Relaxed structures from a DFT study of these cases:
- a Zn vacancy with added 2 H near the interface of amorphous Al2O3 on amorphous InGaZn4O7
- a Zn vacancy near the interface of amorphous Al2O3 on amorphous InGaZn4O7

They can include metastable forms and reference structures, such as a clean host or a free molecule. Learned potentials proposed many of the starting structures, and made any amorphous part.

A periodic cell (Al52Ga11H2In11O155Zn43, charge +4), relaxed in r2SCAN:
274
Lattice="11 0 0 0 11 0 0 0 25.5228" pbc="T T T"
Zn 3.575 4.393 0.039
O 2.175 0.313 0.082
Al 3.619 1.348 0.089
Zn 0.57 1.35 0.226
O 5.524 3.896 0.176
O 8.562 7.751 0.201
Al 10.685 4.576 0.371
Zn 2.265 6.963 0.392
Zn 10.521 7.882 0.402
Zn 5.11 8.64 0.411
Ga 6.653 0.505 0.51
In 7.547 5.811 0.646
O 7.004 9.73 0.62
O 3.23 8.831 0.812
Zn 8.637 2.306 1.424
O 3.022 5.594 1.456
O 6.048 7.197 1.487
O 3.984 1.852 1.752
O 10.441 1.55 1.866
O 6.899 1.362 2.13
O 7.767 4.001 2.067
O 0.91 7.594 2.083
In 7.783 8.461 2.143
O 10.862 4.469 2.17
In 5.718 3.177 2.267
Zn 4.497 6.476 2.4
Zn 1.381 5.692 2.584
O 8.77 6.643 2.638
Zn 2.402 8.86 2.648
Zn 10.773 10.89 2.803
O 9.584 9.37 3
Ga 3.094 0.928 3.096
O 1.722 10.648 3.106
Zn 0.361 2.768 3.178
O 4.883 4.821 3.37
Zn 10.503 7.635 3.481
In 8.966 4.811 3.631
O 3.856 7.875 3.658
O 7.017 9.607 3.726
Zn 6.39 0.579 3.838
O 2.181 2.397 3.854
O 4.462 10.939 3.864
O 5.559 2.405 4.423
O 1.964 5.472 4.464
Zn 5.316 8.918 4.455
Ga 8.75 9.982 4.648
O 10.205 3.341 4.728
In 3.4 3.855 4.696
O 10.364 0.148 4.828
O 0.994 8.344 4.811
Zn 5.76 5.731 4.854
O 9.967 6.303 5.094
Zn 2.67 7.285 5.109
Zn 1.15 10.306 5.178
O 7.581 4.988 5.28
O 7.78 0.434 5.415
O 6.378 7.358 5.612
Zn 4.452 0.551 5.714
In 0.385 4.815 5.753
Zn 9.493 1.576 5.88
Ga 8.168 6.836 5.94
O 8.952 8.639 5.902
In 6.511 3.213 6.145
O 4.702 4.588 6.117
O 2.584 0.245 6.179
O 5.178 9.737 6.238
In 10.831 7.929 6.546
O 1.893 3.605 6.621
Zn 1.637 1.673 6.945
O 3.38 7.723 6.881
Zn 6.788 10.688 6.958
O 5.563 1.383 7.122
O 8.27 2.458 7.142
Zn 5.457 8.134 7.308
O 0.631 6.168 7.432
O 0.882 9.491 7.366
Zn 2.909 9.611 7.395
O 10.784 1.548 7.48
O 8.672 6.772 7.774
Zn 4.7 5.035 7.993
O 6.292 3.952 8.217
Zn 2.373 6.823 8.255
O 6.853 9.408 8.446
Zn 0.085 10.867 8.412
Zn 9.774 2.852 8.542
Ga 2.022 3.845 8.481
Zn 4.293 1.127 8.595
O 5.657 6.666 8.56
Zn 6.997 2.208 8.741
Zn 7.34 5.533 8.746
O 2.662 2.139 8.81
Zn 10.262 5.709 8.919
O 3.994 10.22 8.919
O 3.139 5.139 9.123
O 8.81 4.427 9.316
In 8.558 8.387 9.282
O 0.419 3.982 9.354
O 9.577 10.21 9.558
O 2.337 7.708 9.916
O 1.334 0.009 9.972
O 5.738 1.297 9.983
O 8.581 1.966 10.027
O 10.38 7.299 10.016
Zn 5.8 10.125 10.06
Zn 5.458 7.173 10.405
O 7.509 6.973 10.474
In 2.921 9.574 10.664
Ga 8.614 0.322 10.826
In 2.185 1.703 10.901
Ga 0.912 7.332 11.016
Zn 10.969 10.144 11.01
Ga 8.364 3.562 11.08
Zn 3.388 5.098 11.226
H 8.07 6.758 11.238
O 4.832 8.794 11.242
O 6.566 3.864 11.329
Zn 0.393 4.321 11.329
O 7.339 10.137 11.277
Ga 5.38 2.436 11.392
O 3.682 3.171 11.437
O 9.585 4.744 11.74
O 3.401 0.266 11.846
O 1.562 5.809 11.977
O 4.872 6.109 11.959
O 1.099 8.923 11.957
O 0.73 2.584 12.12
O 9.906 0.302 12.153
O 8.386 2.444 12.825
Zn 6.401 5.239 12.774
Zn 4.706 7.817 13.014
O 5.574 1.573 13.112
Ga 10.164 1.952 13.103
O 9.394 8.571 13.149
Zn 7.725 9.489 13.057
Al 4.062 0.51 13.438
Zn 10.989 9.447 13.522
Zn 9.482 5.166 13.61
H 10.234 7.404 13.554
O 7.874 6.112 13.671
O 2.891 7.567 13.784
Al 1.86 6.103 13.857
O 10.901 6.744 14.018
Ga 7.057 2.333 14.107
Zn 1.543 2.683 14.088
Zn 4.265 3.257 14.15
O 2.677 4.463 14.116
O 6.314 8.318 14.105
O 3.155 1.667 14.318
O 10.46 3.699 14.291
O 6.133 4.011 14.33
O 4.201 9.957 14.346
O 0.155 1.211 14.42
O 7.181 10.664 14.578
Al 2.823 8.895 14.938
O 1.279 9.772 14.897
Al 7.535 7.275 14.96
Al 5.773 9.769 15.257
Al 0.328 0.071 15.679
O 1.498 6.001 15.678
O 7.784 1.892 15.762
Al 10.884 6.812 15.886
O 9.039 7.738 15.884
Al 8.092 0.178 15.981
Al 10.693 3.807 16.03
Al 2.731 4.619 16.026
O 4.231 5.729 15.979
O 9.684 10.402 15.967
Al 5.823 4.763 16.066
O 1.431 3.292 16.184
O 4.593 3.28 16.187
O 6.657 6.406 16.204
O 5.31 0.163 16.548
O 10.006 5.405 16.506
O 3.133 8.322 16.572
O 6.413 8.922 16.695
O 7.353 4.183 16.989
O 0.278 8.194 17.016
Al 9.672 8.96 17.005
Al 4.83 1.794 17.109
O 0.761 0.678 17.187
O 9.815 2.92 17.222
Al 1.622 2.108 17.525
Al 7.933 2.538 17.515
Al 3.576 6.566 17.455
Al 8.567 5.322 17.576
O 7.718 0.037 17.731
O 2.906 4.848 17.83
Al 6.424 7.467 17.797
Al 1.849 8.607 17.817
O 3.257 1.546 17.906
Al 6.071 10.257 17.984
O 6.16 2.341 18.209
O 5.06 6.496 18.442
O 7.801 6.607 18.525
O 2.442 7.218 18.657
O 9.439 9.437 18.686
O 2.153 10.049 18.754
O 1.096 3.038 18.906
O 8.789 1.92 19.074
Al 10.2 3.088 19.103
O 9.184 4.587 19.12
O 5.926 8.808 19.06
Al 3.294 0.329 19.205
O 5.059 0.134 19.311
Al 8.923 0.158 19.253
Al 2.492 4.26 19.456
Al 5.743 3.123 19.721
O 3.936 3.19 20.038
O 6.477 4.709 20.078
O 1.13 5.331 20.104
Al 5.207 5.939 20.122
O 0.703 8.415 20.115
Al 9.97 8.517 20.081
Al 8.18 5.617 20.18
O 10.648 0.257 20.264
Al 2.008 6.997 20.362
Al 1.15 10.154 20.4
O 9.278 7.018 20.475
O 3.562 5.62 20.637
Al 5.021 8.665 20.584
O 7.728 10.825 20.564
O 2.432 0.414 20.751
Al 6.071 0.369 20.862
O 10.543 3.022 20.934
O 3.284 8.375 20.984
O 5.848 2.088 21.138
O 5.849 7.187 21.209
Al 0.585 4.341 21.433
Al 10.729 1.428 21.679
O 9.512 9.198 21.667
O 5.282 10.005 21.673
Al 4.183 2.676 21.822
O 2.221 3.741 22.047
O 8.393 5.54 22.051
O 1.83 6.66 22.163
Al 9.018 7.291 22.217
Al 8.384 10.497 22.241
O 0.96 10.051 22.337
O 9.222 1.134 22.533
Al 3.287 5.356 22.522
Al 2.345 0.319 22.556
O 3.935 1.171 22.751
O 4.708 4.111 22.803
Al 2.955 8.113 22.762
O 1.062 1.608 22.939
O 6.827 0.335 23.017
O 10.813 4.785 22.981
O 7.633 7.938 23.04
Al 5.966 7.248 23.108
O 4.198 6.867 23.159
O 10.437 7.485 23.29
O 7.553 3.386 23.41
Al 8.976 4.561 23.357
Al 10.614 9.31 23.355
Al 5.065 10.595 23.402
O 3.246 9.872 23.516
Al 7.896 1.668 23.568
Al 0.819 6.344 23.674
Al 1.645 3.254 23.788
O 8.968 9.95 23.916
Al 6.034 4.218 23.991
O 2.288 5.088 24.097
O 5.756 8.885 24.121
O 6.505 5.892 24.223
O 1.942 7.865 24.257
Al 7.701 8.897 24.581
O 3.016 2.726 24.79
Al 2.145 9.584 25.05
O 5.047 0.429 25.101
O 0.396 3.16 25.128
O 9.08 4.739 25.142
O 0.315 9.514 25.074
O 8.031 1.477 25.293
O 0.357 6.136 25.447

A periodic cell (Al52Ga11H2In11O155Zn43, charge +1, net moment 1 μB), relaxed in r2SCAN:
274
Lattice="11 0 0 0 11 0 0 0 25.5228" pbc="T T T"
O 2.189 0.312 0.037
Al 3.627 1.349 0.06
Zn 3.58 4.382 0.052
Zn 0.56 1.325 0.174
O 5.528 3.886 0.176
O 8.573 7.753 0.179
Zn 2.3 6.919 0.319
Al 10.688 4.584 0.358
Zn 5.098 8.634 0.38
Ga 6.657 0.5 0.509
Zn 10.535 7.909 0.45
O 7.011 9.729 0.585
In 7.569 5.82 0.663
O 3.213 8.816 0.791
Zn 8.636 2.305 1.416
O 6.018 7.2 1.439
O 3.011 5.594 1.454
O 3.976 1.867 1.72
O 10.442 1.556 1.825
O 6.891 1.359 2.123
O 7.78 3.978 2.074
O 0.864 7.604 2.122
In 7.758 8.451 2.117
O 10.864 4.475 2.154
In 5.728 3.191 2.268
Zn 4.479 6.513 2.392
Zn 1.364 5.716 2.578
O 8.691 6.601 2.587
Zn 2.376 8.861 2.614
Zn 10.733 10.887 2.755
O 9.557 9.364 2.937
Ga 3.069 0.94 3.052
O 1.695 10.655 3.053
Zn 0.347 2.769 3.157
O 4.91 4.875 3.34
In 8.962 4.817 3.644
Zn 10.485 7.68 3.554
O 3.815 7.898 3.647
O 6.963 9.583 3.657
Zn 6.333 0.61 3.842
O 2.173 2.412 3.817
O 4.417 10.975 3.847
O 5.508 2.493 4.391
O 1.995 5.464 4.447
Zn 5.278 8.958 4.433
In 3.456 3.833 4.641
Ga 8.677 10.023 4.577
O 10.215 3.346 4.713
O 10.319 0.158 4.774
Zn 5.773 5.754 4.85
O 0.964 8.367 4.893
O 9.982 6.285 5.046
Zn 2.64 7.298 5.11
Zn 1.091 10.329 5.104
O 7.592 5.012 5.305
O 7.701 0.435 5.361
O 6.377 7.369 5.64
Zn 4.334 0.53 5.716
In 0.415 4.818 5.722
O 8.949 8.626 5.735
Zn 9.468 1.578 5.882
Ga 8.167 6.864 5.947
O 4.683 4.62 6.096
O 2.469 0.21 6.182
In 6.492 3.228 6.158
O 5.097 9.752 6.211
O 1.857 3.56 6.639
In 10.753 7.969 6.623
O 3.352 7.708 6.883
Zn 6.702 10.752 6.905
Zn 1.544 1.636 6.99
O 5.457 1.443 7.062
O 8.231 2.463 7.143
Zn 5.4 8.156 7.273
O 0.634 6.155 7.411
Zn 2.838 9.594 7.407
O 10.732 1.448 7.572
O 0.842 9.412 7.571
O 8.895 6.98 7.745
Zn 4.634 5.067 7.953
O 6.249 4.013 8.242
Zn 2.352 6.799 8.245
O 6.763 9.502 8.405
Zn 9.739 2.838 8.523
Ga 1.975 3.824 8.496
O 5.601 6.689 8.533
Zn 4.265 1.184 8.578
Zn 0.07 10.817 8.606
Zn 7.023 2.284 8.756
Zn 10.207 5.681 8.763
O 2.597 2.12 8.872
O 3.893 10.282 8.92
Zn 7.177 5.529 9.022
O 3.103 5.115 9.136
O 0.362 3.982 9.345
O 8.753 4.466 9.275
In 8.342 8.45 9.33
O 9.576 10.093 9.717
O 5.731 1.372 9.939
O 2.274 7.732 9.875
Zn 5.686 10.202 10.035
O 8.601 2.015 10.056
O 1.234 10.995 10.21
O 10.386 6.943 10.341
O 7.473 6.914 10.382
Zn 5.509 7.256 10.421
In 2.861 9.591 10.677
Ga 8.591 0.343 10.815
H 9.86 6.33 10.941
In 2.22 1.703 10.974
Ga 8.45 3.657 11.099
Ga 1.068 7.233 11.127
O 7.24 10.216 11.227
O 6.63 3.94 11.289
Zn 0.457 4.319 11.332
Zn 3.477 5.095 11.254
O 4.764 8.817 11.251
Ga 5.46 2.491 11.379
Zn 10.91 10.158 11.395
O 3.746 3.181 11.479
O 9.672 4.871 11.749
O 3.507 0.279 11.809
O 1.696 5.734 12.042
O 4.944 6.123 11.964
O 1.096 8.819 12.034
O 0.748 2.605 12.137
O 9.753 0.4 12.229
Zn 6.575 5.372 12.726
O 8.434 2.623 12.848
H 8.952 7.718 12.813
O 9.253 8.648 12.848
Zn 4.722 7.807 13.017
Zn 7.547 9.614 13.022
O 5.671 1.61 13.087
Ga 10.176 2.022 13.147
Al 4.146 0.539 13.406
Zn 9.673 5.337 13.655
O 8.013 6.266 13.659
Zn 10.995 8.627 13.715
O 2.961 7.551 13.844
Al 1.971 6.075 14.039
Ga 7.106 2.45 14.111
Zn 1.58 2.688 14.146
Zn 4.319 3.302 14.054
O 6.306 8.326 14.131
O 3.218 1.694 14.242
O 2.716 4.439 14.205
O 0.186 6.708 14.178
O 10.501 3.755 14.336
O 6.177 4.097 14.297
O 4.211 9.996 14.336
O 0.195 1.266 14.42
O 7.15 10.66 14.612
O 1.23 9.659 14.817
Al 2.84 8.93 14.934
Al 7.561 7.317 15.01
Al 5.746 9.773 15.298
Al 0.346 0.014 15.561
O 7.798 1.9 15.745
O 1.752 6.002 15.939
O 9.061 7.803 15.872
O 9.692 10.416 15.934
Al 8.109 0.188 15.969
Al 5.878 4.789 16.045
O 4.316 5.711 15.996
Al 0.113 6.735 16.023
O 4.587 3.261 16.14
Al 10.726 3.784 16.07
Al 2.925 4.46 16.13
O 1.471 3.259 16.23
O 6.784 6.389 16.256
O 5.301 0.162 16.573
O 10.076 5.414 16.568
O 3.179 8.417 16.574
O 6.389 8.915 16.716
O 7.383 4.161 16.964
Al 9.727 8.978 16.982
O 0.885 0.538 17.068
Al 4.824 1.802 17.104
O 0.332 8.209 17.053
O 9.842 2.866 17.224
Al 3.526 6.497 17.427
Al 1.597 2.009 17.518
Al 7.956 2.54 17.518
Al 8.531 5.377 17.534
O 7.731 0.042 17.721
Al 6.418 7.47 17.817
Al 1.92 8.659 17.825
O 3.269 1.551 17.931
O 3.042 4.742 17.915
Al 6.08 10.265 17.999
O 6.157 2.344 18.199
O 5.026 6.553 18.449
O 7.782 6.611 18.577
O 2.424 7.207 18.627
O 9.47 9.444 18.675
O 2.218 10.044 18.836
O 1.084 2.952 18.914
O 8.781 1.919 19.097
Al 10.194 3.086 19.095
O 9.167 4.583 19.084
O 5.968 8.831 19.087
Al 8.938 0.158 19.247
Al 3.321 0.36 19.248
O 5.082 0.151 19.336
Al 2.497 4.188 19.473
Al 5.739 3.103 19.719
O 3.934 3.116 20.098
O 6.456 4.694 20.062
O 1.135 5.298 20.076
Al 5.194 5.933 20.097
O 0.725 8.415 20.144
Al 9.998 8.509 20.067
Al 8.188 5.625 20.155
O 10.672 0.261 20.267
Al 2.021 6.966 20.338
Al 1.18 10.149 20.421
O 9.344 6.993 20.474
O 3.568 5.588 20.646
Al 5.031 8.651 20.582
O 7.749 10.816 20.559
O 2.44 0.434 20.792
Al 6.098 0.355 20.874
O 10.533 3.039 20.944
O 3.3 8.347 20.987
O 5.899 2.08 21.153
O 5.851 7.166 21.202
Al 0.571 4.369 21.432
O 9.517 9.191 21.65
Al 10.742 1.438 21.672
O 5.293 9.993 21.672
Al 4.247 2.641 21.847
O 8.372 5.549 22.033
O 2.187 3.765 22.064
O 1.827 6.643 22.151
Al 9.027 7.299 22.197
Al 8.404 10.491 22.23
O 0.955 10.066 22.364
O 9.233 1.135 22.526
Al 3.284 5.344 22.518
Al 2.35 0.321 22.583
O 3.957 1.156 22.779
O 4.711 4.09 22.823
Al 2.965 8.081 22.756
O 6.836 0.33 23.004
O 1.063 1.614 22.955
O 10.79 4.817 22.978
O 7.633 7.937 23.017
Al 5.971 7.226 23.093
O 4.204 6.841 23.175
Al 8.959 4.583 23.348
O 10.43 7.499 23.292
O 7.555 3.384 23.407
Al 10.617 9.317 23.382
Al 5.069 10.573 23.397
O 3.255 9.856 23.507
Al 7.901 1.665 23.555
Al 0.808 6.362 23.665
Al 1.646 3.266 23.786
O 8.966 9.955 23.902
Al 6.042 4.22 24.002
O 2.288 5.101 24.111
O 5.757 8.874 24.102
O 6.529 5.885 24.222
O 1.929 7.875 24.235
Al 7.708 8.89 24.56
O 3.018 2.733 24.778
Al 2.125 9.57 25.031
O 5.054 0.417 25.097
O 0.396 3.164 25.118
O 9.079 4.737 25.136
O 0.299 9.554 25.102
O 8.028 1.478 25.282
O 0.355 6.151 25.446

A periodic cell (Al52Ga11H2In11O155Zn43), relaxed in r2SCAN:
274
Lattice="11 0 0 0 11 0 0 0 25.5228" pbc="T T T"
O 2.17 0.315 0.024
Zn 3.567 4.391 0.044
Al 3.61 1.347 0.07
Zn 0.542 1.317 0.2
O 5.514 3.875 0.173
O 8.558 7.752 0.173
Al 10.67 4.573 0.354
Zn 2.246 6.959 0.381
Zn 10.513 7.901 0.441
Zn 5.083 8.625 0.393
Ga 6.637 0.493 0.516
O 6.996 9.723 0.594
In 7.554 5.804 0.666
O 3.204 8.833 0.801
Zn 8.63 2.274 1.438
O 3.001 5.593 1.443
O 6.012 7.188 1.434
O 3.973 1.845 1.728
O 10.434 1.529 1.847
O 6.883 1.341 2.133
O 7.767 3.952 2.068
O 10.858 4.455 2.143
O 0.886 7.587 2.087
In 7.761 8.436 2.122
In 5.709 3.167 2.282
Zn 4.476 6.491 2.393
O 8.688 6.571 2.55
Zn 1.363 5.683 2.581
Zn 2.386 8.863 2.656
Zn 10.767 10.869 2.812
O 9.57 9.339 2.953
Ga 3.086 0.919 3.086
O 1.711 10.649 3.069
Zn 0.363 2.753 3.159
O 4.891 4.847 3.33
Zn 10.518 7.666 3.535
In 8.966 4.795 3.626
O 3.83 7.879 3.642
O 6.986 9.543 3.677
O 2.183 2.405 3.814
O 4.447 10.938 3.838
Zn 6.359 0.569 3.852
O 5.481 2.465 4.411
O 1.974 5.444 4.437
Zn 5.293 8.925 4.473
Ga 8.7 9.986 4.608
O 10.228 3.341 4.699
In 3.442 3.824 4.684
O 10.337 0.131 4.799
Zn 5.767 5.733 4.835
O 0.981 8.343 4.838
O 9.982 6.28 5.018
Zn 2.655 7.259 5.102
Zn 1.085 10.297 5.248
O 7.591 4.988 5.263
O 7.714 0.397 5.361
O 6.396 7.359 5.581
Zn 4.413 0.534 5.706
In 0.404 4.801 5.738
O 8.986 8.61 5.803
Zn 9.489 1.571 5.878
Ga 8.175 6.84 5.906
O 4.674 4.659 6.097
O 2.548 0.242 6.173
In 6.495 3.213 6.158
O 5.12 9.727 6.253
O 1.899 3.578 6.62
In 10.819 7.923 6.595
O 3.343 7.687 6.85
Zn 6.751 10.713 6.946
Zn 1.617 1.65 7
O 5.526 1.4 7.081
O 8.259 2.459 7.104
Zn 5.491 8.114 7.287
O 0.63 6.14 7.406
O 0.871 9.501 7.388
Zn 2.983 9.59 7.355
O 10.787 1.501 7.538
O 8.731 6.832 7.727
Zn 4.705 5.094 7.984
O 6.256 3.98 8.177
Zn 2.374 6.817 8.242
O 6.944 9.481 8.444
Zn 9.742 2.854 8.496
Ga 2.03 3.848 8.481
Zn 0.116 10.846 8.532
Zn 4.306 1.162 8.581
O 5.675 6.706 8.59
Zn 7.014 2.283 8.736
Zn 7.345 5.565 8.707
O 2.666 2.148 8.846
Zn 10.27 5.688 8.947
O 3.997 10.252 8.916
O 3.141 5.144 9.126
O 8.808 4.451 9.264
In 8.613 8.43 9.261
O 0.44 3.983 9.361
O 9.632 10.21 9.696
O 2.392 7.734 9.887
O 5.732 1.372 9.955
O 8.575 2.032 10.019
O 10.44 7.307 9.973
Zn 5.81 10.166 10.007
O 1.351 0.018 10.085
Zn 5.505 7.22 10.424
O 7.559 7.084 10.51
In 2.952 9.598 10.668
Ga 8.619 0.395 10.825
In 2.227 1.741 10.945
Ga 8.428 3.672 11.038
Ga 0.973 7.323 10.974
Zn 3.425 5.136 11.23
O 6.618 3.941 11.311
Zn 0.46 4.37 11.327
H 8.109 6.848 11.275
O 4.853 8.828 11.283
Zn 0.02 10.246 11.269
O 7.26 10.326 11.306
Ga 5.451 2.498 11.375
O 3.742 3.213 11.492
O 9.664 4.809 11.74
O 3.458 0.294 11.844
O 1.637 5.838 11.987
O 4.92 6.121 11.972
O 1.105 8.862 11.98
O 9.915 0.547 12.118
O 0.815 2.668 12.171
O 8.392 2.571 12.843
Zn 6.505 5.308 12.773
Zn 4.682 7.795 13.018
Zn 7.377 9.516 13.009
H 9.499 10.177 13.019
O 5.622 1.632 13.104
Ga 10.18 2.148 13.147
O 9.33 9.21 13.111
Al 4.118 0.551 13.428
Zn 9.643 5.42 13.568
O 7.951 6.287 13.608
Zn 0.068 8.633 13.665
O 2.927 7.574 13.847
Zn 4.293 3.309 14.048
Al 1.92 6.102 13.983
Ga 7.086 2.425 14.112
Zn 1.587 2.682 14.138
O 2.698 4.471 14.173
O 0.139 6.745 14.15
O 6.264 8.316 14.158
O 3.21 1.69 14.311
O 10.446 3.818 14.315
O 6.159 4.081 14.328
O 4.192 10.003 14.35
O 0.132 1.318 14.446
O 7.096 10.669 14.631
O 1.239 9.703 14.835
Al 2.825 8.946 14.946
Al 7.559 7.309 14.988
Al 5.709 9.788 15.324
Al 0.318 0.044 15.561
O 7.763 1.9 15.767
O 1.697 6.016 15.894
O 9.045 7.8 15.88
Al 8.073 0.186 15.975
Al 10.693 3.808 16.043
O 4.296 5.741 15.992
Al 0.058 6.758 15.993
O 9.669 10.444 15.969
Al 2.882 4.51 16.101
Al 5.849 4.794 16.055
O 1.443 3.287 16.209
O 4.558 3.291 16.156
O 6.786 6.392 16.256
O 5.254 0.167 16.598
O 10.045 5.43 16.566
O 3.166 8.413 16.584
O 6.34 8.919 16.734
O 7.348 4.169 16.985
O 0.312 8.218 17.047
Al 9.709 8.989 16.978
O 0.867 0.564 17.068
Al 4.795 1.82 17.101
O 9.821 2.89 17.212
Al 3.519 6.523 17.43
Al 1.579 2.038 17.497
Al 7.934 2.551 17.514
Al 8.501 5.391 17.525
O 7.694 0.029 17.732
Al 6.404 7.476 17.82
Al 1.894 8.662 17.822
O 3.243 1.57 17.935
O 3.002 4.775 17.895
Al 6.043 10.269 18.013
O 6.132 2.342 18.205
O 5.016 6.553 18.451
O 7.762 6.619 18.587
O 2.411 7.221 18.636
O 9.448 9.442 18.678
O 2.188 10.049 18.832
O 1.065 2.974 18.899
O 8.769 1.918 19.08
Al 10.176 3.095 19.076
O 9.146 4.589 19.08
O 5.95 8.833 19.104
Al 8.907 0.156 19.238
Al 3.288 0.368 19.241
O 5.046 0.148 19.352
Al 2.474 4.203 19.451
Al 5.715 3.107 19.72
O 3.91 3.135 20.086
O 6.439 4.696 20.067
O 1.122 5.304 20.083
Al 5.181 5.937 20.102
Al 9.978 8.51 20.069
Al 8.173 5.627 20.154
O 0.705 8.417 20.15
O 10.648 0.258 20.268
Al 2.007 6.974 20.345
Al 1.156 10.152 20.42
O 9.33 6.992 20.479
O 3.553 5.6 20.647
Al 5.013 8.655 20.594
O 7.724 10.828 20.563
O 2.414 0.438 20.79
Al 6.07 0.362 20.881
O 10.519 3.036 20.931
O 3.283 8.353 20.997
O 5.863 2.086 21.154
O 5.835 7.168 21.209
Al 0.562 4.357 21.429
Al 10.722 1.439 21.667
O 9.494 9.191 21.651
O 5.278 9.993 21.684
Al 4.203 2.651 21.841
O 8.358 5.546 22.033
O 2.183 3.75 22.058
O 1.814 6.646 22.157
Al 9.013 7.296 22.201
Al 8.384 10.495 22.23
O 0.935 10.065 22.365
O 9.216 1.137 22.529
Al 3.269 5.345 22.519
Al 2.328 0.32 22.584
O 3.932 1.159 22.775
O 4.693 4.091 22.821
Al 2.95 8.079 22.769
O 1.042 1.615 22.947
O 6.818 0.334 23.007
O 10.778 4.806 22.972
O 7.618 7.932 23.023
Al 5.956 7.222 23.1
O 4.19 6.838 23.18
Al 8.945 4.576 23.344
O 10.421 7.497 23.289
O 7.539 3.379 23.405
Al 10.599 9.316 23.383
Al 5.05 10.573 23.404
O 3.237 9.854 23.51
Al 7.886 1.662 23.565
Al 0.803 6.356 23.672
Al 1.63 3.259 23.789
O 8.946 9.955 23.901
Al 6.024 4.213 24.002
O 2.264 5.087 24.101
O 5.742 8.872 24.109
O 6.513 5.877 24.22
O 1.921 7.867 24.25
Al 7.69 8.889 24.564
O 3.002 2.732 24.786
Al 2.111 9.57 25.038
O 5.038 0.418 25.096
O 0.375 3.149 25.117
O 9.064 4.73 25.128
O 0.283 9.549 25.099
O 8.012 1.471 25.29
O 0.33 6.14 25.44
